Relaxed surfaces of Zn3Li4S5 (I-4m2)

Miller indices refer to the conventional cell with roughly a = 3.9 Å, c = 81.9 Å. A slab's termination, or an adsorbate's site, needn't be the most stable one. Unless it was free, the lattice is the bulk crystal's, which may come from another functional.

A (101) slab (36 Li, 45 S and 27 Zn atoms), relaxed in r2SCAN with the first 40 atoms held:
108
Lattice="3.9047 0 0 -1.9524 40.9564 0 0 0 25.6261" pbc="T T F"
S 1.952 11.616 10.724
Li 0 13.114 10.796
Li 0 15.936 10.93
S 1.952 17.364 10.998
Li 0 18.807 11.067
Li 0 21.688 11.205
S 1.952 23.127 11.273
Li 0 24.58 11.343
Li 0 27.528 11.483
S 1.952 28.875 11.548
Zn 0 32.846 11.737
S 1.952 34.151 11.8
Zn 0 38.067 11.986
S 1.952 39.372 12.049
Zn 1.952 2.331 12.236
S 0 3.636 12.298
Zn 1.952 7.552 12.485
S 0 8.855 12.547
Li 1.952 12.87 12.739
S 0 14.389 12.811
Li 1.952 15.818 12.879
Li 1.952 18.71 13.017
S 0 20.152 13.086
Li 1.952 21.591 13.155
Li 1.952 24.462 13.292
S 0 25.916 13.361
Li 1.952 27.284 13.426
Zn 1.952 30.154 13.563
S 0 31.45 13.625
Zn 1.952 35.363 13.812
S 0 36.669 13.874
S 1.952 0.933 14.123
Zn 1.952 40.584 14.061
Zn 0 4.849 14.31
S 1.952 6.153 14.373
Zn 0 10.057 14.559
S 1.952 11.429 14.624
Li 0 12.928 14.696
Li 0 15.75 14.831
S 1.952 17.178 14.899
Li 0 16.095 6.974
S 1.952 17.448 7.029
Li 0 18.757 7.118
Li 0 22.033 7.257
S 1.952 23.302 7.296
Li 0 24.669 7.388
Li 0 28.057 7.621
S 1.952 29.105 7.699
S 1.952 34.408 7.842
S 1.952 39.631 8.095
S 0 3.896 8.344
Zn 0 33.333 8.341
S 0 9.11 8.605
Zn 0 38.566 8.578
Zn 1.952 2.838 8.825
Li 1.952 13.162 8.755
S 0 14.519 8.876
Li 1.952 16.008 8.922
Li 1.952 18.87 9.008
Zn 1.952 8.074 9.087
S 0 20.304 9.064
Li 1.952 21.801 9.162
Li 1.952 24.651 9.307
S 0 26.062 9.387
Li 1.952 27.474 9.399
Zn 1.952 30.287 9.578
S 0 31.615 9.809
Zn 1.952 35.491 9.861
S 0 36.823 10.032
Zn 1.952 40.722 10.12
S 1.952 1.09 10.278
Zn 0 4.998 10.368
S 1.952 6.307 10.53
Zn 0 10.26 10.622
Li 0 18.693 14.99
Li 0 21.516 15.175
S 1.952 22.934 15.337
Li 0 24.45 15.319
Li 0 27.29 15.43
S 1.952 28.651 15.457
Zn 0 32.651 15.627
S 1.952 33.963 15.664
Zn 0 37.836 15.905
S 1.952 39.167 15.902
Zn 1.952 2.088 16.161
S 0 3.426 16.151
Zn 1.952 7.282 16.416
S 0 8.648 16.425
Li 1.952 12.65 16.697
Li 1.952 15.5 16.671
S 0 14.152 16.837
Li 1.952 18.679 16.888
Zn 1.952 30.415 16.875
S 0 19.916 17.057
Li 1.952 21.275 17.091
Li 1.952 24.505 17.233
S 0 25.788 17.348
Zn 1.952 35.573 17.264
Li 1.952 27.119 17.438
Zn 1.952 40.769 17.507
S 0 31.354 17.559
Zn 0 5.013 17.763
S 0 36.576 17.846
Zn 0 10.204 18.021
S 1.952 0.824 18.092
S 1.952 6.033 18.351
S 1.952 11.251 18.75
Li 0 12.863 18.798

A (001) slab (24 Li, 30 S and 18 Zn atoms), relaxed in r2SCAN:
72
Lattice="5.5221 0 0 0 5.5221 0 0 0 54.9698" pbc="T T F"
Zn 0 0 8.082
S 1.498 1.498 8.269
S 4.025 4.025 8.269
Zn 2.761 0 9.617
Zn 0 2.761 9.617
S 4.149 1.373 10.945
S 1.373 4.149 10.945
Zn 2.761 2.761 12.242
Zn 0 0 12.263
S 1.384 1.384 13.559
S 4.138 4.138 13.559
Zn 2.761 0 14.866
Zn 0 2.761 14.866
S 4.142 1.38 16.172
S 1.38 4.142 16.172
Zn 0 0 17.47
Zn 2.761 2.761 17.468
S 1.381 1.381 18.843
S 4.141 4.141 18.843
Li 2.761 0 20.192
Li 0 2.761 20.192
Li 0 0 20.343
Li 2.761 2.761 20.343
S 4.142 1.381 21.713
S 1.38 4.142 21.713
Li 2.761 0 23.144
Li 0 2.761 23.144
Li 0 0 23.17
Li 2.761 2.761 23.17
S 1.381 1.381 24.6
S 4.142 4.142 24.6
Li 0 0 26.045
Li 2.761 0 26.04
Li 0 2.761 26.04
Li 2.761 2.761 26.045
S 4.142 1.381 27.485
S 1.381 4.142 27.485
Li 0 0 28.93
Li 2.761 0 28.925
Li 0 2.761 28.925
Li 2.761 2.761 28.93
S 1.381 1.381 30.37
S 4.142 4.142 30.37
Li 0 0 31.826
Li 2.761 0 31.8
Li 0 2.761 31.8
Li 2.761 2.761 31.826
S 4.142 1.381 33.256
S 1.38 4.142 33.256
Li 2.761 0 34.627
Li 0 2.761 34.627
Li 0 0 34.778
Li 2.761 2.761 34.778
S 1.381 1.38 36.127
S 4.141 4.142 36.127
Zn 2.761 0 37.501
Zn 0 2.761 37.5
S 4.142 1.381 38.798
S 1.38 4.141 38.798
Zn 0 0 40.103
Zn 2.761 2.761 40.103
S 1.384 1.377 41.411
S 4.138 4.145 41.411
Zn 2.761 0 42.728
Zn 0 2.761 42.707
S 4.149 1.388 44.024
S 1.373 4.134 44.024
Zn 0 0 45.353
Zn 2.761 2.761 45.353
S 1.498 1.264 46.7
S 4.025 4.259 46.7
Zn 0 2.761 46.887

A (101) slab (36 Li, 45 S and 27 Zn atoms), relaxed in r2SCAN with the first 40 atoms held:
108
Lattice="3.9047 0 0 -1.9524 40.9564 0 0 0 25.6238" pbc="T T F"
S 0 25.916 10.728
Li 1.952 27.284 10.793
Zn 1.952 30.154 10.93
S 0 31.45 10.992
Zn 1.952 35.363 11.179
S 0 36.669 11.241
Zn 1.952 40.584 11.428
S 1.952 0.933 11.49
Zn 0 4.849 11.677
S 1.952 6.153 11.739
Zn 0 10.057 11.926
S 1.952 11.429 11.991
Li 0 12.928 12.063
Li 0 15.75 12.197
S 1.952 17.178 12.266
Li 0 18.621 12.334
Li 0 21.502 12.472
S 1.952 22.941 12.541
Li 0 24.394 12.61
Li 0 27.342 12.751
S 1.952 28.689 12.815
Zn 0 32.66 13.004
S 1.952 33.965 13.067
Zn 0 37.88 13.254
S 1.952 39.186 13.316
Zn 1.952 2.145 13.503
S 0 3.45 13.565
Zn 1.952 7.366 13.752
S 0 8.669 13.814
Li 1.952 12.684 14.006
S 0 14.203 14.078
Li 1.952 15.632 14.146
Li 1.952 18.524 14.284
S 0 19.966 14.353
Li 1.952 21.405 14.422
Li 1.952 24.276 14.559
S 0 25.73 14.628
Li 1.952 27.098 14.694
Zn 1.952 29.968 14.831
S 0 31.263 14.892
S 0 31.695 7.065
S 0 36.945 7.281
S 1.952 1.199 7.53
Zn 1.952 30.673 7.613
S 1.952 6.404 7.758
Zn 1.952 35.891 7.768
S 1.953 11.542 7.853
Li 0 13.077 7.945
Zn 0 0.139 8.016
Zn 0 5.333 8.246
Li 0 16.14 8.276
S 1.952 17.363 8.276
Li 0 18.721 8.379
Zn 0 10.437 8.474
Li 0 21.898 8.557
S 1.952 23.175 8.581
Li 0 24.494 8.731
S 1.952 28.841 8.942
Li 0 27.687 8.998
Zn 0 32.821 9.094
S 1.952 34.134 9.204
Zn 0 38.026 9.327
S 1.952 39.346 9.461
Zn 1.952 2.279 9.57
S 0 3.606 9.708
Zn 1.952 7.447 9.812
S 0 8.791 9.959
Li 1.952 12.852 10.017
S 0 14.323 9.961
Li 1.952 15.875 10.168
Li 1.952 18.737 10.313
S 0 20.154 10.304
Li 1.952 21.658 10.467
Li 1.952 24.454 10.645
Zn 1.952 35.127 15.117
S 0 36.459 15.081
S 1.952 0.721 15.334
Zn 1.952 40.352 15.364
Zn 0 4.627 15.617
S 1.952 5.938 15.577
Zn 0 9.908 15.875
S 1.952 11.266 15.963
Li 0 12.797 16.067
Li 0 15.568 16.231
S 1.952 16.969 16.282
Li 0 18.49 16.33
Li 0 21.389 16.48
Zn 0 32.869 16.476
S 1.952 22.787 16.57
Li 0 24.353 16.624
Li 0 27.279 16.631
S 1.952 28.528 16.576
Zn 0 38.056 16.695
Zn 1.952 2.328 16.945
S 1.952 33.89 17.055
Zn 1.952 7.563 17.183
S 1.952 39.066 17.275
S 0 3.33 17.524
S 0 8.541 17.76
Li 1.952 12.552 18.114
S 0 13.963 18.08
Li 1.952 15.257 18.097
Li 1.952 18.527 18.251
S 0 19.794 18.327
Li 1.952 21.156 18.371
Li 1.952 24.505 18.525
Li 1.952 27.173 18.541
S 0 25.74 18.569

A (103) slab (36 Li, 45 S and 27 Zn atoms), relaxed in r2SCAN with the first 36 atoms held:
108
Lattice="3.9047 0 0 -1.9524 41.3269 0 0 0 25.3465" pbc="T T F"
Zn 1.952 1.757 10.911
Li 0 15.424 10.895
Zn 1.952 29.884 10.993
S 0 3.05 11.096
S 1.952 16.84 11.098
S 0 31.168 11.177
Li 0 18.269 11.303
Zn 1.952 6.931 11.652
Li 0 21.125 11.711
Zn 1.952 35.046 11.732
S 0 8.223 11.836
S 1.952 22.551 11.916
S 0 36.34 11.917
Li 0 23.991 12.122
Li 1.952 12.201 12.406
Li 0 26.912 12.54
Zn 1.952 40.22 12.473
S 0 13.706 12.622
S 1.952 0.187 12.658
S 1.952 28.248 12.731
Li 1.952 15.123 12.824
Zn 0 4.067 13.214
Li 1.952 17.989 13.235
Zn 0 32.183 13.295
S 1.952 5.36 13.399
S 0 19.418 13.439
S 1.952 33.476 13.48
Li 1.952 20.844 13.644
Zn 0 9.229 13.953
Zn 0 37.356 14.035
S 1.952 10.589 14.148
Li 1.952 23.689 14.051
S 1.952 38.65 14.221
S 0 25.13 14.257
Li 0 12.074 14.36
Li 1.952 26.486 14.451
Li 0 15.998 6.944
S 1.952 17.334 7.129
S 0 3.729 7.18
S 0 31.788 7.281
Li 0 18.615 7.365
Zn 1.952 2.68 7.538
Zn 1.952 30.711 7.74
Li 0 21.798 7.819
S 0 8.863 7.935
S 1.952 23.079 7.951
S 0 36.979 7.961
Li 0 24.39 8.161
Zn 1.952 7.804 8.32
Zn 1.952 35.858 8.35
Li 1.952 12.913 8.407
S 1.952 0.705 8.713
S 0 14.255 8.659
Li 0 27.616 8.797
Li 1.952 15.721 8.884
S 1.952 28.775 8.901
Zn 1.952 40.901 9.107
Zn 0 4.621 9.349
Li 1.952 18.53 9.258
S 0 19.949 9.441
Zn 0 32.694 9.413
S 1.952 5.888 9.57
S 1.952 34.008 9.642
Li 1.952 21.419 9.709
Zn 0 9.835 10.068
Li 1.952 24.212 10.09
Zn 0 37.775 10.122
S 1.952 11.192 10.204
S 0 25.673 10.237
Li 0 12.706 10.416
S 1.952 39.121 10.389
Li 1.952 27.013 10.647
Li 0 14.886 14.8
Zn 1.952 1.089 14.867
S 0 2.464 14.856
Zn 1.952 29.269 14.945
S 0 30.596 14.963
S 1.952 16.21 15.125
Li 0 17.789 15.27
Zn 1.952 6.266 15.567
Zn 1.952 34.465 15.643
S 0 7.633 15.66
Li 0 20.638 15.678
S 0 35.765 15.709
S 1.952 22.004 15.922
Li 0 23.565 16.112
Li 1.952 11.554 16.352
Li 0 26.439 16.421
Zn 1.952 39.797 16.433
S 1.952 27.677 16.513
Zn 0 3.843 16.646
S 0 13.013 16.631
S 0 41.047 16.602
Li 1.952 14.37 16.656
Zn 0 32.042 16.71
Li 1.952 17.629 17.196
S 1.952 4.82 17.334
Zn 0 8.995 17.429
S 0 18.858 17.397
S 1.952 32.977 17.403
Zn 0 37.279 17.439
Li 1.952 20.234 17.552
Li 1.952 23.506 18.023
S 1.952 38.174 18.109
S 0 24.719 18.205
S 1.952 9.955 18.253
Li 1.952 26.152 18.334
Li 0 11.557 18.471

A (105) slab (36 Li, 45 S and 27 Zn atoms), relaxed in r2SCAN with the first 36 atoms held:
108
Lattice="3.9047 0 0 -1.9524 42.0583 0 0 0 25.0055" pbc="T T F"
Li 1.952 9.633 10.828
Zn 0 1.459 10.885
Li 0 18.582 10.956
Zn 1.952 27.371 11.046
Zn 0 35.438 10.964
S 1.952 2.73 11.188
S 0 11.112 11.181
S 1.952 19.983 11.291
S 0 28.632 11.347
S 1.952 36.709 11.268
Li 1.952 12.503 11.513
Li 0 21.399 11.628
Zn 0 6.531 12.095
Li 1.952 15.319 12.185
Zn 0 40.522 12.177
Li 0 24.269 12.313
Zn 1.952 32.443 12.257
S 1.952 7.867 12.414
S 0 16.724 12.52
S 1.952 41.793 12.481
S 1.952 25.581 12.627
S 0 33.714 12.56
Li 0 9.327 12.762
Li 1.952 18.125 12.855
Zn 1.952 3.548 13.39
Li 0 12.075 13.418
Li 1.952 20.921 13.522
Zn 0 29.448 13.549
Zn 1.952 37.527 13.47
S 0 4.817 13.693
S 1.952 13.465 13.75
S 0 38.798 13.773
S 0 22.337 13.86
S 1.952 30.719 13.852
Li 0 14.87 14.085
Li 1.952 23.669 14.177
Li 1.952 10.777 6.802
Li 0 19.548 7.083
S 0 12.05 7.227
S 1.952 3.777 7.326
S 1.952 20.855 7.358
S 1.952 37.738 7.384
S 0 29.598 7.481
Zn 0 2.693 7.591
Li 1.952 13.33 7.632
Li 0 22.126 7.709
Zn 0 36.639 7.654
Zn 1.952 28.469 7.849
S 1.952 8.804 8.391
Li 1.952 16.453 8.427
S 0 0.622 8.572
S 0 17.657 8.63
Li 0 25.304 8.646
S 0 34.589 8.649
Zn 0 7.637 8.8
S 1.952 26.455 8.843
Li 0 10.462 8.898
Zn 0 41.535 8.885
Li 1.952 19.135 9.01
Zn 1.952 33.431 8.964
Li 0 13.068 9.533
Zn 1.952 4.412 9.589
Li 1.952 21.817 9.609
Zn 1.952 38.339 9.648
Zn 0 30.234 9.706
S 1.952 14.399 9.801
S 0 5.694 9.899
S 0 23.238 9.89
S 0 39.628 9.974
S 1.952 31.541 10.068
Li 0 15.865 10.248
Li 1.952 24.541 10.45
Li 1.952 8.678 14.732
Zn 0 0.446 14.8
S 1.952 1.777 14.845
Li 0 17.717 14.85
Zn 0 34.457 14.883
S 1.952 35.775 14.938
Zn 1.952 26.424 14.962
S 0 10.138 15.079
S 0 27.707 15.058
S 1.952 19.044 15.22
Li 1.952 11.606 15.416
Li 0 20.593 15.561
Zn 0 5.561 16.022
Li 1.952 14.373 16.064
Li 0 23.409 16.134
Zn 0 39.72 16.141
Zn 1.952 31.667 16.183
S 1.952 6.915 16.309
S 1.952 24.65 16.338
S 0 15.763 16.379
S 0 32.873 16.43
S 1.952 40.942 16.361
Li 0 8.229 16.649
Li 1.952 17.087 16.629
Zn 1.952 2.992 16.777
Zn 1.952 37.081 16.828
Zn 0 29.063 16.913
Li 0 11.354 17.313
S 0 3.839 17.54
Li 1.952 20.348 17.468
S 1.952 12.553 17.624
S 0 37.913 17.587
S 0 21.543 17.744
S 1.952 29.873 17.679
Li 0 13.927 17.958
Li 1.952 22.97 18.033
